Relaxed surfaces of ClCdS3ZnHgH (P21/m)

Miller indices refer to the conventional cell with roughly a = 4.0 Å, b = 4.0 Å, c = 21.7 Å, beta = 91.2°. A slab's termination, or an adsorbate's site, needn't be the most stable one. Unless it was free, the lattice is the bulk crystal's, which may come from another functional.

A (001) slab (2 Cd, 2 Cl, 2 H, 2 Hg, 6 S and 2 Zn atoms), relaxed in r2SCAN+D3(BJ):
16
Lattice="3.9692 0 0 0 3.9893 0 0 0 34.4798" pbc="T T F"
Cl 0.988 2.992 7.162
Cd 2.973 2.992 8.665
S 2.97 0.997 10.198
Zn 0.982 0.997 11.456
S 1.026 2.992 12.695
Hg 3.074 2.992 14.291
S 2.726 0.997 15.857
H 0.006 0.997 16.358
H 3.11 2.992 18.121
S 0.391 2.992 18.623
Hg 0.043 0.997 20.189
S 2.09 0.997 21.785
Zn 2.134 2.992 23.024
S 0.147 2.992 24.282
Cd 0.143 0.997 25.815
Cl 2.128 0.997 27.318

A (001) slab (2 Cd, 2 Cl, 2 H, 2 Hg, 6 S and 2 Zn atoms), relaxed in r2SCAN+D3(BJ):
16
Lattice="3.9692 0 0 0 3.9893 0 0 0 34.9686" pbc="T T F"
H 3.147 2.992 7.143
S 0.411 2.992 7.682
Hg 0.034 0.997 9.25
S 2.086 0.997 10.848
Zn 2.133 2.992 12.086
S 0.144 2.992 13.343
Cd 0.14 0.997 14.875
Cl 2.125 0.997 16.362
Cl 0.139 2.992 18.606
Cd 2.123 2.992 20.094
S 2.119 0.997 21.625
Zn 0.131 0.997 22.882
S 0.178 2.992 24.121
Hg 2.23 2.992 25.719
S 1.853 0.997 27.287
H 3.086 0.997 27.826

A (001) slab (4 Cd, 4 Cl, 4 H, 4 Hg, 12 S and 4 Zn atoms), relaxed in r2SCAN+D3(BJ) with the first 18 atoms held:
32
Lattice="3.9692 0 0 0 3.9893 0 0 0 56.8208" pbc="T T F"
H 0.01 0.997 16.364
H 3.107 2.992 18.116
S 0.388 2.992 18.618
Hg 0.04 0.997 20.183
S 2.088 0.997 21.778
Zn 2.131 2.992 23.016
S 0.143 2.992 24.272
Cd 0.139 0.997 25.803
Cl 2.124 0.997 27.29
Cl 0.139 2.992 29.531
Cd 2.124 2.992 31.018
S 2.12 0.997 32.549
Zn 0.133 0.997 33.805
S 0.176 2.992 35.043
Hg 2.223 2.992 36.638
S 1.876 0.997 38.203
H 3.126 0.997 38.705
H 2.254 2.992 40.457
Cl 0.998 2.992 7.165
Cd 2.983 2.992 8.667
S 2.978 0.997 10.201
Zn 0.991 0.997 11.459
S 1.034 2.992 12.698
Hg 3.082 2.992 14.294
S 2.731 0.997 15.859
S 3.502 2.992 40.962
Hg 3.151 0.997 42.527
S 1.23 0.997 44.123
Zn 1.273 2.992 45.361
S 3.255 2.992 46.62
Cd 3.25 0.997 48.154
Cl 1.266 0.997 49.656
